Relaxed structures: Cmcm ZrSi(010) on Fm-3m SrS(100)

5 cells of ZrSi(010) on 4 of SrS(100), with [201] along [011]; the film is strained by +1.6% and +1.3% in the plane and −0.4% along its normal. The learned potential PET-MAD placed the film on the substrate, for up to three pairs of terminations. DFT then relaxed up to 6 Å on each side of the interface, with the rest of the substrate held and the rest of the film rigid, and the same atoms of each slab alone.

The interface (24 S, 30 Si, 24 Sr and 30 Zr atoms), relaxed in r2SCAN+rVV10:
108
Lattice="8.5205 0 0 0 8.5205 0 0 0 44.8" pbc="T T F"
S 0.004 0.003 6.774
S 4.264 0.003 6.774
Sr 2.134 2.133 6.82
Sr 6.394 2.133 6.82
S 0.004 4.264 6.774
S 4.264 4.264 6.774
Sr 2.134 6.393 6.82
Sr 6.394 6.393 6.82
Sr 0.005 0.004 9.762
Sr 4.265 0.004 9.762
S 2.133 2.134 9.777
S 6.393 2.134 9.777
Sr 0.005 4.264 9.762
Sr 4.265 4.264 9.762
S 2.133 6.395 9.777
S 6.393 6.395 9.777
S 0 0 12.784
S 4.26 0 12.784
Sr 2.13 2.13 12.784
Sr 6.39 2.13 12.784
S 0 4.26 12.784
S 4.26 4.26 12.784
Sr 2.13 6.39 12.784
Sr 6.39 6.39 12.784
Sr 0 0 15.796
Sr 4.26 0 15.796
S 2.13 2.13 15.796
S 6.39 2.13 15.796
Sr 0 4.26 15.796
Sr 4.26 4.26 15.796
S 2.13 6.39 15.796
S 6.39 6.39 15.796
S 0.017 0.027 18.811
S 4.247 0.029 18.818
Sr 2.131 2.148 18.829
Sr 6.392 2.142 18.806
S 0.01 4.264 18.807
S 4.25 4.265 18.814
Sr 2.131 6.406 18.808
Sr 6.391 6.409 18.802
S 6.404 2.141 21.735
S 2.123 6.422 21.741
Sr 4.292 0.041 21.839
Sr 4.261 4.319 21.825
Sr 8.491 4.287 21.818
S 6.39 6.421 21.758
Sr 0.012 8.519 21.831
S 2.138 2.191 22.076
Zr 2.154 2.295 24.809
Si 6.414 6.572 24.807
Si 4.725 1.442 24.9
Si 8.105 3.179 24.914
Si 3.023 4.872 24.907
Si 1.296 8.256 24.917
Zr 7.28 0.612 25.442
Zr 0.465 5.705 25.439
Zr 5.551 4.013 25.465
Zr 3.852 7.434 25.47
Zr 4.718 1.453 27.609
Zr 8.117 3.175 27.612
Zr 3.017 4.879 27.613
Zr 6.416 6.572 27.615
Zr 1.3 8.272 27.614
Si 2.158 2.314 28.148
Si 7.267 0.608 28.193
Si 5.568 4.018 28.202
Si 0.455 5.722 28.191
Si 3.86 7.428 28.205
Si 3.009 0.609 29.772
Si 6.417 2.313 29.772
Si 1.305 4.017 29.772
Si 4.713 5.721 29.772
Si 8.121 7.426 29.772
Zr 0.454 1.462 30.428
Zr 3.862 3.166 30.428
Zr 7.27 4.87 30.428
Zr 2.158 6.574 30.428
Zr 5.566 8.278 30.428
Zr 3.008 0.61 32.516
Zr 6.416 2.314 32.516
Zr 1.304 4.018 32.516
Zr 4.712 5.722 32.516
Zr 8.12 7.426 32.516
Si 0.453 1.461 33.174
Si 3.861 3.165 33.174
Si 7.269 4.869 33.174
Si 2.157 6.573 33.174
Si 5.565 8.277 33.174
Si 4.713 1.462 34.735
Si 8.121 3.166 34.735
Si 3.009 4.87 34.735
Si 6.417 6.574 34.735
Si 1.305 8.278 34.735
Zr 7.271 0.608 35.315
Zr 2.159 2.312 35.315
Zr 5.567 4.016 35.315
Zr 0.455 5.72 35.315
Zr 3.863 7.424 35.315
Zr 4.712 1.456 37.512
Zr 8.12 3.16 37.512
Zr 3.008 4.864 37.512
Zr 6.416 6.568 37.512
Zr 1.304 8.272 37.512
Si 7.268 0.603 38.001
Si 2.156 2.308 38.001
Si 5.564 4.012 38.001
Si 0.452 5.716 38.001
Si 3.86 7.42 38.001

The strained slab of Cmcm ZrSi(010) alone (30 Si and 30 Zr atoms), relaxed in r2SCAN+rVV10:
60
Lattice="8.5205 0 0 0 8.5205 0 0 0 26.88" pbc="T T F"
Si 4.717 1.481 6.877
Si 8.125 3.186 6.877
Si 3.013 4.89 6.877
Si 6.421 6.594 6.877
Si 1.308 8.298 6.877
Zr 7.273 0.63 7.372
Zr 2.161 2.334 7.372
Zr 5.569 4.038 7.372
Zr 0.457 5.742 7.372
Zr 3.865 7.446 7.372
Zr 4.718 1.484 9.582
Zr 8.126 3.188 9.582
Zr 3.014 4.892 9.582
Zr 6.422 6.596 9.582
Zr 1.31 8.3 9.582
Si 7.274 0.632 10.156
Si 2.162 2.336 10.156
Si 5.57 4.04 10.156
Si 0.458 5.744 10.156
Si 3.866 7.448 10.156
Si 3.013 0.633 11.74
Si 6.421 2.337 11.74
Si 1.309 4.041 11.74
Si 4.717 5.745 11.74
Si 8.125 7.449 11.74
Zr 0.458 1.485 12.396
Zr 3.866 3.189 12.396
Zr 7.274 4.893 12.396
Zr 2.162 6.598 12.396
Zr 5.57 8.302 12.396
Zr 3.012 0.633 14.484
Zr 6.421 2.337 14.484
Zr 1.308 4.042 14.484
Zr 4.716 5.746 14.484
Zr 8.125 7.45 14.484
Si 0.457 1.484 15.142
Si 3.865 3.188 15.142
Si 7.273 4.892 15.142
Si 2.161 6.596 15.142
Si 5.569 8.301 15.142
Si 4.717 1.485 16.703
Si 8.126 3.189 16.703
Si 3.013 4.893 16.703
Si 6.421 6.597 16.703
Si 1.309 8.301 16.703
Zr 7.275 0.631 17.282
Zr 2.163 2.335 17.282
Zr 5.571 4.04 17.282
Zr 0.459 5.744 17.282
Zr 3.867 7.448 17.282
Zr 4.716 1.479 19.48
Zr 8.125 3.183 19.48
Zr 3.012 4.887 19.48
Zr 6.421 6.591 19.48
Zr 1.308 8.296 19.48
Si 7.272 0.627 19.969
Si 2.16 2.331 19.969
Si 5.568 4.035 19.969
Si 0.456 5.739 19.969
Si 3.864 7.443 19.969
